Relaxed structures: Cd3Au on amorphous Al2O3

The learned potential PET-MAD made the oxide and the electrode by melting and quenching. DFT then relaxed the atoms toward forces of 0.1 eV/Å.

A periodic stack of oxide and electrode (Al58Au15Cd44O87), relaxed in r2SCAN:
204
Lattice="10.5 0 0 0 10.5 0 0 0 28.6166" pbc="T T T"
Al 2.29 6.244 0.021
Al 2.887 9.233 0.023
O 8.73 2.361 0.191
O 4.263 10.2 0.221
Al 1.375 3.03 0.351
O 0.629 6.611 0.358
O 6.326 6.647 0.494
O 8.745 8.292 0.514
O 8.867 5.752 0.61
Al 8.265 10.083 0.585
O 3.138 2.448 0.72
Al 4.529 1.274 0.789
O 0.754 1.348 1.202
O 10.479 3.872 1.173
Al 5.011 5.744 1.229
Al 7.374 7.67 1.427
O 1.931 9.013 1.396
O 3.397 6.367 1.507
O 6.84 9.297 1.623
Al 10.313 5.578 1.749
Al 9.091 2.309 1.962
O 8.496 0.589 2.056
O 5.689 1.29 2.123
O 7.745 3.367 2.558
O 5.669 4.955 2.611
Al 0.754 0.953 2.91
O 1.003 6.206 2.935
Al 6.782 10.478 2.903
O 7.293 6.951 3.031
Al 1.978 9.298 3.039
Al 2.703 6.441 3.11
Al 7.538 5.088 3.178
Al 6.355 2.485 3.254
O 10.273 2.295 3.43
O 9.3 5.42 3.35
O 2.412 0.504 3.502
O 0.265 9.8 3.476
O 2.727 8.009 3.947
O 3.203 5.068 4.038
O 7.119 1.18 4.222
O 5.015 2.994 4.218
O 5.926 9.321 4.171
Al 5.009 4.8 4.343
Al 0.034 6.077 4.445
Al 6.485 7.636 4.435
O 6.923 4.662 4.794
O 5.157 6.555 4.881
Al 0.056 2.962 5.088
Al 10.477 9.358 5.168
Al 2.459 0.778 5.304
O 0.719 4.665 5.321
O 0.342 7.609 5.3
O 1.509 2.167 5.573
Al 2.52 4.788 5.688
Al 2.351 8.098 5.74
Al 5.199 9.918 5.746
O 4.173 0.89 5.768
O 8.958 2.673 5.795
O 1.633 9.756 5.827
Al 7.781 1.193 5.881
Al 4.881 2.557 5.941
O 7.5 7.696 5.859
O 9.084 10.159 5.856
Al 7.677 3.888 6.191
O 4.023 4.063 6.253
O 4.099 8.621 6.26
O 2.765 6.462 6.364
O 6.561 2.524 6.512
Al 4.529 6.886 6.53
O 6.687 10.323 6.612
Al 7.989 9.131 6.844
O 8.275 5.126 7.213
Al 7.494 6.658 7.474
O 5.749 6.515 7.659
O 8.315 8.07 8.177
Cd 1.357 2.638 8.801
Cd 9.533 1.043 8.953
Cd 1.76 10.201 8.985
Cd 4.062 1.871 9.248
Cd 9.354 4.086 9.173
Cd 6.761 0.649 9.389
Au 4.529 9.539 9.739
Cd 4.974 6.467 9.838
Cd 9.98 8.598 9.761
Au 2.342 7.64 10.067
Cd 2.843 4.601 10.248
Cd 6.368 3.371 10.573
Au 7.793 5.838 10.67
Cd 0.192 6.12 11.151
Cd 6.601 8.418 11.254
Cd 8.621 0.315 11.627
Cd 0.952 1.664 11.744
Cd 2.748 9.93 11.853
Cd 5.457 0.841 12.33
Cd 9.365 3.618 12.459
Au 9.053 8.069 12.463
Cd 3.078 6.677 12.657
Au 1.514 4.306 12.844
Cd 4.18 3.502 12.93
Au 4.678 8.768 13.424
Au 6.853 3.057 13.48
Cd 7.385 5.83 13.464
Cd 0.502 9.806 13.525
Cd 0.033 6.434 14.214
Cd 7.214 9.426 14.231
Au 8.993 1.248 14.251
Cd 1.213 2.418 14.932
Au 3.281 5.184 15.099
Cd 2.41 7.809 15.545
Cd 5.474 6.862 15.557
Cd 8.771 3.76 15.659
Cd 5.409 3.52 15.828
Au 8.216 7.037 15.803
Cd 4.592 9.992 16.038
Au 1.834 10.48 15.986
Cd 9.58 9.648 16.102
Cd 7.092 1.146 16.382
Cd 0.844 4.788 16.515
Au 0.097 7.391 17.338
Cd 6.997 8.894 17.555
Au 3.384 4.05 17.691
Au 4.343 7.924 17.993
Cd 1.975 1.799 18.065
Au 7.173 3.259 18.172
Cd 8.827 5.479 18.193
Cd 5.571 5.586 18.6
Cd 1.927 9.355 18.571
Cd 2.213 6.316 18.804
Cd 7.58 0.634 19.374
Cd 9.405 8.762 19.399
Cd 4.746 2.806 19.72
Cd 4.952 9.865 19.745
Cd 9.134 3.089 20.138
Cd 0.217 0.727 20.178
O 1.905 6.373 21.028
O 4.748 5.091 21.186
O 9.57 7.574 21.397
O 5.308 2.027 21.717
Al 3.387 5.95 21.866
O 7.672 4.317 21.987
Al 6.289 5.327 21.972
Al 0.523 6.827 22.01
O 6.701 7.019 21.997
Al 6.231 0.469 22.187
Al 8.204 7.949 22.398
O 7.173 9.408 22.412
Al 9.244 4.036 22.659
O 4.031 7.362 22.824
Al 5.614 8.307 22.851
O 10.46 5.312 22.952
O 4.9 9.998 23.106
Al 5.64 2.869 23.193
O 2.669 5.324 23.398
O 1.154 7.757 23.406
O 6.966 1.63 23.499
O 5.722 4.632 23.671
O 8.824 7.575 24.055
Al 1.167 4.985 24.224
Al 2.73 7.071 24.171
O 4.429 2.14 24.334
O 9.16 3.353 24.294
O 6.169 7.643 24.422
Al 4.09 0.036 24.513
Al 8.048 2.104 24.774
Al 5.587 5.997 24.793
O 2.44 0.733 24.869
O 1.27 3.339 24.869
Al 10.435 7.559 24.897
Al 2.765 2.476 25.025
O 3.177 8.824 25.219
O 1.219 6.356 25.353
O 4 6.369 25.439
O 0.164 9.31 25.443
Al 7.686 7.61 25.488
O 9.373 1.302 25.673
Al 1.783 9.849 25.732
O 7.702 9.402 25.941
O 5.054 0.293 25.985
Al 10.35 2.9 25.964
O 6.88 2.385 26.087
O 6.815 6.012 26.102
Al 5.149 2.055 26.174
Al 9.271 10.122 26.237
O 3.65 3.018 26.424
Al 4.096 7.781 26.443
O 9.284 7.323 26.493
O 9.793 4.238 26.878
Al 6.239 9.852 26.924
O 5.575 8.294 27.076
O 0.883 2.176 27.395
O 1.855 10.113 27.463
Al 6.442 5.518 27.719
O 2.982 7.639 27.791
Al 7.151 2.267 27.938
O 9.652 10.289 27.956
O 7.096 0.402 28.057
O 5.303 2.276 28.082
Al 3.788 3.574 28.079
O 7.259 4.075 28.097
Al 0.624 0.637 28.22
O 4.787 5.006 28.236
Al 9.614 7.074 28.188
O 2.248 4.514 28.334
Al 9.031 4.111 28.399

A periodic stack of oxide and electrode (Al58Au15Cd44O87), relaxed in r2SCAN:
204
Lattice="10.5 0 0 0 10.5 0 0 0 28.2905" pbc="T T T"
O 9.944 0.885 0.101
O 2.493 1.824 0.336
O 7.225 2.475 0.302
O 6.921 7.564 0.517
O 2.289 9.848 0.7
Al 8.315 1.179 0.886
Al 2.238 7.949 0.86
Al 0.402 9.98 0.945
O 4.151 7.969 1.033
O 0.314 3.236 1.12
O 5.193 3.636 1.074
Al 6.98 4.196 1.106
Al 1.483 4.752 1.292
O 0.588 8.332 1.699
Al 2.485 0.838 1.762
O 2.255 6.396 1.764
O 10.413 5.431 1.979
O 6.572 5.637 2.223
Al 7.246 7.25 2.285
Al 9.747 3.84 2.355
O 0.894 0.524 2.459
O 8.633 0.756 2.511
Al 4.197 3.364 2.511
O 8.015 3.776 2.459
O 2.664 4.152 2.479
Al 0.076 7.008 2.736
O 3.76 1.595 2.834
Al 4.467 8.102 2.771
O 8.827 7.376 3.087
O 6.188 8.459 3.052
Al 10.033 1.058 3.483
Al 2.615 5.699 3.511
O 3.715 9.463 3.653
O 10.117 2.834 3.754
Al 6.886 4.609 3.796
O 4.11 6.699 3.807
O 5.127 3.942 3.914
O 1.197 6.664 4.082
Al 4.311 0.606 4.175
O 6.06 0.48 4.548
O 6.862 6.228 4.744
Al 6.456 9.246 4.665
O 9.259 5.303 4.753
O 2.599 4.552 4.935
Al 8.578 6.935 4.899
O 7.523 3.338 4.965
O 9.981 0.335 5.093
Al 9.276 3.643 5.125
Al 5.217 6.633 5.264
O 7.931 8.724 5.331
Al 3.462 9.05 5.521
Al 6.722 1.9 5.582
O 5.156 8.401 5.609
O 3.487 0.33 5.734
Al 4.163 3.942 5.656
O 9.995 7.675 5.828
Al 1.07 6.889 5.868
Al 9.475 9.342 6.001
O 5.105 2.409 6.051
Al 1.488 3.928 6.237
O 2.331 8.026 6.197
O 10.431 2.915 6.297
O 4.765 5.425 6.396
O 7.946 1.398 6.677
Al 9.723 1.264 6.778
O 2.867 3.014 6.798
O 0.95 5.448 6.862
Al 3.828 1.554 7.047
O 9.818 10.142 7.51
Cd 4.689 6.242 8.597
Cd 7.459 0.541 8.823
Cd 0.269 4.886 9.01
Cd 1.773 0.577 9.095
Au 4.569 0.664 9.179
Au 5.967 8.701 9.166
Au 9.992 2.201 9.485
Cd 7.85 3.933 9.506
Cd 4.5 3.388 9.723
Cd 7.849 6.826 9.749
Cd 0.924 7.571 10.054
Au 2.708 5.445 10.338
Cd 3.493 8.883 10.442
Cd 9.86 10.114 10.595
Cd 1.319 3.103 11.462
Au 6.348 3.948 11.834
Cd 4.677 1.296 11.937
Cd 8.161 1.751 11.957
Cd 4.814 6.484 12.031
Cd 6.934 8.846 11.994
Au 9.391 7.27 12.058
Cd 9.061 4.56 12.492
Cd 1.516 9.284 12.508
Au 3.551 4.042 12.795
Cd 1.478 6.03 12.941
Au 4.257 9.232 13.184
Au 9.39 10.03 13.312
Au 10.393 2.435 13.79
Cd 7.135 6.321 13.791
Au 6.564 0.406 13.868
Cd 5.463 2.846 14.395
Cd 10.338 7.706 14.785
Cd 2.299 2.964 15.109
Cd 4.316 5.588 15.213
Cd 0.851 0.352 15.412
Cd 2.743 8.239 15.361
Cd 9.522 4.526 15.523
Cd 5.733 8.305 15.507
Cd 3.908 0.384 15.56
Cd 8.15 2.005 15.56
Au 1.562 5.713 15.806
Cd 8.443 9.591 15.849
Au 6.659 4.472 16.271
Au 8.178 6.883 16.477
Cd 4.664 2.569 17.309
Cd 6.251 0.087 17.358
Cd 0.808 9.029 17.724
Cd 2.267 4.077 17.946
Au 9.524 0.666 18.05
Cd 10.417 6.07 18.071
Cd 2.808 6.944 18.235
Cd 7.304 2.42 18.639
Cd 3.703 9.739 18.663
Cd 5.711 7.612 18.822
Cd 1.659 1.348 18.896
Cd 7.673 5.359 18.856
Cd 8.455 8.637 18.887
Cd 9.997 3.377 19.149
Cd 4.727 4.885 19.292
Al 3.449 0.488 21.172
O 4.77 1.808 21.212
O 7.937 8.481 21.25
O 7.687 0.913 21.404
O 10.177 3.354 21.556
O 4.819 4.453 21.616
O 2.329 9.734 21.602
O 2.389 1.999 21.73
O 10.118 0.638 21.784
Al 9.047 2.047 21.876
Al 8.743 9.894 21.945
Al 6.034 0.911 22.027
O 4.93 10.003 21.957
Al 3.846 3.064 22.084
Al 7.477 7.208 22.315
Al 1.195 3.133 22.38
O 5.639 7.211 22.386
Al 0.865 10.047 22.372
O 7.41 5.358 22.628
O 2.406 4.387 22.696
Al 5.61 5.471 22.705
O 10.172 8.789 22.665
Al 4.736 8.623 22.985
O 8.508 2.606 23.519
O 6.23 1.482 23.66
O 8.321 10.146 23.678
Al 8.313 4.361 23.828
O 4.085 2.925 23.926
O 8.06 7.513 23.945
O 0.815 2.769 24.12
O 3.336 8.56 24.121
O 1.178 10.491 24.113
Al 3.351 4.502 24.172
Al 9.373 8.712 24.273
O 4.904 5.397 24.373
Al 7.846 1.14 24.544
O 5.702 8.992 24.454
O 9.73 5.014 24.66
Al 1.844 9.067 24.907
Al 5.199 1.996 25.033
Al 0.543 1.314 25.088
Al 0.642 4.164 25.184
O 0.388 8.118 25.184
Al 7.016 8.162 25.222
O 7.424 4.442 25.389
O 2.219 5.011 25.435
Al 4.289 9.45 25.503
O 4.123 0.727 25.627
O 9.412 0.908 25.641
O 6.703 1.137 25.981
Al 5.786 5.107 25.972
O 8.4 8.935 25.988
O 6.642 6.793 26.305
O 5.201 3.388 26.413
O 2.683 9.486 26.398
O 1.547 1.587 26.48
Al 8.906 4.691 26.462
O 10.327 3.618 26.686
Al 0.226 7.636 26.877
O 5.364 9.009 26.942
O 9.464 6.415 27.023
Al 9.129 10.273 27.047
Al 2.737 5.641 27.069
Al 2.996 0.682 27.198
O 4.469 6.06 27.157
Al 6.173 0.067 27.29
O 1.803 7.11 27.525
Al 7.849 6.715 27.614
O 10.34 9.114 27.695
Al 1.015 2.682 27.881
O 7.688 4.971 27.933
Al 5.512 2.573 27.984
O 2.044 4.353 27.966
Al 5.243 7.537 27.959
O 4.841 0.951 28.053
O 7.667 10.353 28.153

A periodic stack of oxide and electrode (Al58Au15Cd44O87), relaxed in r2SCAN:
204
Lattice="10.5 0 0 0 10.5 0 0 0 28.6125" pbc="T T T"
O 8.534 8.488 0.114
O 6.257 0.188 0.35
O 0.798 0.773 0.32
O 5.918 7.529 0.442
O 8.459 2.036 0.51
Al 6.641 5.956 0.553
Al 6.835 8.998 0.628
Al 9.621 7.236 0.74
Al 9.979 1.524 1.184
Al 2.299 1.463 1.306
O 5.174 5.079 1.349
Al 3.616 6.073 1.306
O 8.194 6.351 1.537
Al 2.136 8.791 1.505
Al 7.278 1.01 1.733
O 0.631 7.72 1.723
O 3.297 2.8 2.015
O 6.197 2.272 2.249
O 3.381 7.671 2.241
Al 4.973 3.457 2.303
O 2.331 5.258 2.312
O 7.106 9.654 2.325
O 2.466 10.4 2.257
O 0.776 2.156 2.365
O 9.054 0.86 2.578
Al 1.211 6.47 2.965
Al 8.42 6.049 3.21
O 10.164 5.711 3.288
Al 2.555 3.65 3.426
Al 10.319 1.342 3.696
O 4.297 4.197 3.822
O 8.018 4.491 3.92
Al 6.998 8.961 3.907
Al 2.493 0.26 4.001
O 8.219 7.559 4.133
Al 3.742 7.79 4.074
O 5.61 7.9 4.205
O 1.857 7.366 4.338
O 2.824 1.938 4.439
O 0.772 0.055 4.502
Al 10.029 4.415 4.513
O 1.365 4.356 4.663
O 3.5 9.498 4.675
O 9.915 2.64 4.755
O 7.03 10.213 5.229
Al 4.524 4.807 5.442
O 4.014 6.53 5.43
O 5.54 2.419 5.617
Al 7.591 4.36 5.649
Al 8.781 7.201 5.818
Al 3.851 2.14 5.917
O 9.11 5.433 5.886
Al 5.658 7.174 5.912
O 6.156 5.348 5.956
O 10.22 8.147 6.038
Al 6.836 1.414 6.149
Al 1.399 7.408 6.068
Al 0.372 9.84 6.147
O 8.013 2.783 6.413
O 3.387 3.819 6.409
Al 9.763 2.278 6.535
Al 1.685 4.364 6.462
Al 3.566 9.621 6.508
O 7.313 7.768 6.607
O 1.906 9.008 6.706
O 9.91 0.587 6.786
O 5.029 8.68 6.802
O 3.548 0.772 6.892
Al 6.657 9.421 6.883
O 1.604 6.005 7.017
O 0.429 3.39 7.147
O 6.816 0.463 7.624
Cd 2.842 6.09 9.122
Cd 10.388 3.841 9.521
Cd 7.889 1.035 9.588
Cd 3.68 0.362 9.816
Cd 5.627 5.728 9.848
Cd 5.356 2.775 9.931
Cd 0.635 1.004 10.05
Cd 2.535 3.178 10.139
Cd 6.981 8.401 10.123
Au 4.294 8.193 10.257
Au 9.47 9.346 10.314
Cd 7.781 3.904 10.516
Cd 9.224 6.422 10.478
Cd 1.589 8.475 10.561
Au 1.329 5.459 11.329
Au 3.912 1.942 12.229
Cd 6.15 0.416 12.408
Cd 9.053 2.097 12.447
Au 10.403 7.57 12.771
Cd 5.732 7.969 12.824
Au 3.519 9.759 12.781
Au 0.602 10.315 12.773
Au 1.213 2.513 12.964
Cd 6.284 3.502 13.008
Cd 2.862 7.104 12.988
Cd 3.292 4.375 13.258
Cd 8.381 9.455 13.26
Cd 10.228 4.804 13.511
Cd 8.051 6.554 13.947
Au 7.569 1.48 14.718
Cd 5.252 5.843 14.709
Cd 2.542 0.868 14.845
Cd 0.758 8.688 15.26
Cd 10.119 2.108 15.483
Cd 3.781 8.433 15.52
Cd 5.296 0.271 15.647
Au 4.936 3.274 15.717
Au 2.1 3.486 15.775
Cd 7.666 4.189 15.769
Au 6.532 8.152 15.817
Cd 2.127 6.25 15.95
Au 10.23 4.904 16.293
Cd 8.638 9.941 16.351
Cd 8.803 7.082 16.989
Au 0.812 0.224 17.174
Cd 3.473 1.629 17.587
Cd 6.671 2.148 17.574
Cd 3.588 4.541 18.039
Cd 5.25 7.497 18.289
Cd 0.948 2.845 18.509
Cd 2.858 9.437 18.456
Cd 0.142 8.484 18.816
Cd 9.177 0.92 18.867
Cd 5.509 10.396 18.889
Cd 8.591 3.652 19.066
Cd 0.026 5.637 19.061
Au 7.809 8.939 19.075
Cd 2.601 6.773 19.445
Cd 7.442 6.191 19.72
Al 8.58 9.781 21.343
O 10.331 8.907 21.544
O 9.651 0.752 21.591
O 3.099 6.79 21.714
Al 8.342 2.038 21.77
O 2.565 9.932 21.834
O 7.315 0.52 21.928
O 4.751 1.315 21.945
O 3.922 3.908 21.895
O 6.878 6.018 21.946
O 1.465 1.745 22.015
O 7.015 3.283 21.952
O 5.252 8.812 22.082
Al 0.702 10.426 22.095
Al 5.321 3.025 22.336
Al 3.455 8.416 22.265
Al 3.055 1.099 22.35
O 9.374 3.338 22.476
Al 5.79 10.48 22.537
Al 3.056 5.234 22.557
Al 6.538 7.596 22.573
O 8.082 8.498 22.602
Al 8.002 4.758 22.72
Al 9.696 7.72 22.668
Al 0.576 3.053 22.836
O 9.439 5.973 22.754
O 1.365 4.685 23.02
O 0.811 10.131 23.859
Al 0.243 5.735 23.953
O 0.422 7.501 23.968
O 3.204 8.18 24.005
O 3.089 1.236 24.124
O 5.368 2.947 24.133
O 3.753 5.475 24.197
O 5.571 0.04 24.267
O 6.04 7.442 24.285
O 0.567 2.479 24.515
O 7.645 4.923 24.452
Al 1.592 8.597 24.785
Al 1.524 0.878 24.92
Al 4.353 7.038 24.931
Al 4.622 1.526 25.002
Al 4.713 4.272 25.153
Al 6.946 6.24 25.299
O 0.071 5.142 25.625
Al 5.612 9.588 25.812
O 3.859 2.997 26.029
O 5.406 5.669 25.991
O 2.071 9.878 25.962
Al 0.311 3.287 26.093
O 1.932 7.202 26.166
O 8.335 6.897 26.259
O 4.479 8.246 26.315
O 4.832 0.537 26.496
O 7.128 9.34 26.542
O 1.29 1.634 26.613
O 10.154 9.426 26.847
O 9.246 3.495 26.916
Al 9.107 5.371 26.895
Al 8.63 8.629 26.902
Al 2.676 2.628 27.212
Al 1.423 5.851 27.249
O 1.623 4.056 27.269
Al 3.046 8.014 27.296
Al 1.073 10.268 27.412
O 6.179 2.668 27.67
Al 7.783 3.167 27.913
Al 5.231 1.286 28.016
O 7.626 4.977 28.042
O 10.309 6.17 28.077
O 2.877 6.461 28.343
O 2.261 9.135 28.415
O 3.423 1.623 28.461

A periodic stack of oxide and electrode (Al58Au15Cd44O87), relaxed in r2SCAN:
204
Lattice="10.5 0 0 0 10.5 0 0 0 28.085" pbc="T T T"
O 9.458 5.911 0.028
O 8.826 0.458 0.282
O 8.603 3.086 0.425
Al 5.465 5.216 0.54
O 5.883 3.443 0.743
Al 8.217 7.115 0.681
O 6.448 6.623 0.76
O 3.741 5.354 0.99
O 5.155 0.772 1.102
O 4.319 8.592 1.098
Al 2.654 7.679 1.233
O 1.197 6.465 1.304
Al 3.455 10.232 1.298
Al 1.325 2.173 1.416
O 7.565 8.633 1.641
Al 7.46 3.278 1.704
O 2.152 3.59 1.905
O 1.958 9.234 1.86
Al 9.079 0.77 1.958
O 2.74 1.216 2.006
Al 5.867 8.126 1.965
O 8.978 6.782 2.331
O 7.544 1.584 2.493
O 10.446 1.832 2.459
Al 2.699 5.188 2.531
O 9.776 9.837 2.639
Al 5.942 0.826 2.702
O 7.24 4.587 2.78
Al 0.15 6.392 2.758
O 3.137 6.916 2.823
Al 8.767 8.472 2.989
Al 3.322 2.575 3.143
O 5.792 9.647 3.161
O 5.738 7.086 3.497
Al 1.099 9.264 3.497
O 3.87 4.256 3.565
O 4.921 1.835 3.728
O 1.157 5.298 3.689
O 0.008 7.819 3.884
Al 7 5.821 3.975
Al 0.429 1.645 4.15
Al 3.921 7.508 4.313
O 2.082 2.214 4.373
O 2.673 8.892 4.412
O 7.999 8.463 4.616
O 0.581 10.493 4.716
Al 6.364 9.236 4.816
O 9.604 2.325 5.088
Al 4.451 4.687 5.183
O 8.43 5.908 5.182
O 6.68 0.437 5.358
O 6.116 5.135 5.383
Al 1.618 5.446 5.404
O 3.337 6.079 5.398
Al 5.347 1.825 5.542
Al 9.468 7.417 5.465
O 4.839 8.634 5.564
Al 8.12 1.471 5.861
Al 3.327 9.641 5.887
O 6.942 2.782 6.028
O 3.837 0.815 6.114
Al 2.596 2.287 6.11
O 4.178 3.199 6.066
O 0.527 6.567 6.142
O 1.494 3.905 6.262
Al 7.651 4.517 6.295
Al 0.248 10.387 6.508
Al 10.47 2.982 6.591
O 9.973 8.692 6.661
O 1.08 1.549 6.858
O 1.887 9.37 6.948
O 9.128 0.61 6.977
O 9.13 3.922 7.177
Al 0.936 7.854 7.307
Cd 8.004 9.9 8.645
Cd 6.273 4.834 8.946
Au 8.107 6.933 8.866
Cd 5.158 0.435 9.052
Cd 9.949 4.844 9.2
Cd 2.297 4.12 9.272
Au 1.672 6.756 9.36
Cd 5.725 8.082 9.535
Cd 2.962 9.162 9.481
Cd 7.347 2.104 10.045
Cd 10.157 8.427 10.211
Cd 2.287 1.485 10.253
Au 4.704 2.958 10.34
Cd 9.826 0.727 10.835
Cd 3.953 6.006 10.886
Cd 8.821 6.133 11.614
Au 9.244 3.366 11.726
Au 1.63 9.949 11.99
Au 6.201 6.937 12.148
Au 1.551 7.156 12.126
Cd 8 9.06 12.105
Cd 4.348 0.931 12.438
Cd 6.392 3.947 12.37
Cd 3.324 3.721 12.624
Cd 3.942 8.569 12.916
Cd 0.85 1.859 13.148
Cd 0.449 4.937 13.248
Cd 8.364 1.194 13.39
Cd 6.195 9.908 14.196
Cd 0.589 8.444 14.289
Cd 7.549 5.646 14.43
Cd 2.827 6.134 14.482
Au 6.905 2.926 15.074
Au 2.189 3.422 15.101
Au 5.322 7.331 15.162
Cd 9.684 3.268 15.434
Cd 4.583 1.333 15.6
Au 9.954 6.118 15.798
Cd 4.8 4.613 15.87
Cd 1.593 0.848 15.987
Cd 7.884 8.14 16.062
Cd 3.563 9.097 16.216
Cd 8.217 0.792 16.434
Au 10.201 9.434 16.653
Cd 1.315 7.236 17.509
Au 3.31 2.8 17.634
Cd 0.893 4.386 17.603
Cd 6.05 6.399 17.834
Cd 6.161 3.011 17.974
Au 9.02 2.989 18.364
Cd 8.802 5.794 18.472
Au 1.935 9.727 18.493
Cd 3.412 5.316 18.781
Cd 0.901 1.711 18.913
Cd 4.378 0.601 18.998
Cd 4.021 8.081 19.2
Cd 9.579 9.575 19.306
Cd 7.444 0.954 19.562
Cd 6.84 8.5 19.77
O 10.065 6.252 20.483
O 0.663 0.88 21.133
O 3.575 0.744 21.26
Al 0.372 7.525 21.421
Al 2.034 10.339 21.429
Al 9.658 5.005 21.629
O 1.903 8.515 21.562
O 8.414 1.995 21.676
O 0.283 3.633 21.898
O 7.962 4.695 21.943
Al 10.112 1.926 21.98
O 5.577 3.187 22.046
Al 4.174 2.066 22.166
O 9.718 8.498 22.259
Al 7.309 3.113 22.379
O 1.457 6.205 22.368
O 6.926 7.571 22.36
O 3.208 3.552 22.473
Al 1.711 4.413 22.639
Al 2.764 7.466 22.82
O 4.053 6.153 22.888
Al 4.744 4.509 23.044
O 4.243 8.591 22.976
Al 8.21 8.709 23.079
Al 7.853 6.141 23.203
O 2.17 0.058 23.316
O 9.627 5.842 23.266
Al 5.427 7.268 23.392
O 7.672 10.218 23.628
O 4.664 1.192 23.703
O 10.11 1.372 23.717
O 6.282 5.43 23.663
Al 3.848 10.114 23.732
O 7.248 2.447 24.12
Al 8.42 1.078 24.316
O 1.359 4.647 24.334
Al 0.56 6.296 24.279
Al 1.073 0.756 24.494
O 1.838 7.636 24.456
O 8.126 7.563 24.469
O 4.891 3.815 24.734
Al 5.603 2.212 24.824
O 5.549 7.163 25.229
O 1.72 2.156 25.43
O 3.803 9.501 25.397
Al 5.751 5.332 25.487
Al 0.966 3.748 25.773
O 10.394 6.173 25.905
Al 2.206 8.683 25.91
O 1.277 10.23 25.926
O 8.688 0.83 26.049
Al 7.167 7.642 25.957
O 9.757 3.497 26.206
O 7.401 5.613 26.198
O 5.449 1.414 26.422
Al 9.044 5.123 26.597
O 6.444 9.41 26.598
Al 4.864 10.161 26.645
Al 2.112 1.199 26.926
O 4.806 5.016 26.956
O 1.645 4.748 27.109
Al 8.098 9.94 27.15
O 8.408 8.163 27.224
Al 9.373 2 27.375
O 2.016 7.672 27.381
O 3.326 0.036 27.597
O 3.352 2.637 27.593
Al 0.725 6.315 27.59
Al 3.248 4.407 27.652
O 0.713 1.769 27.897
Al 4.989 2.113 28.038
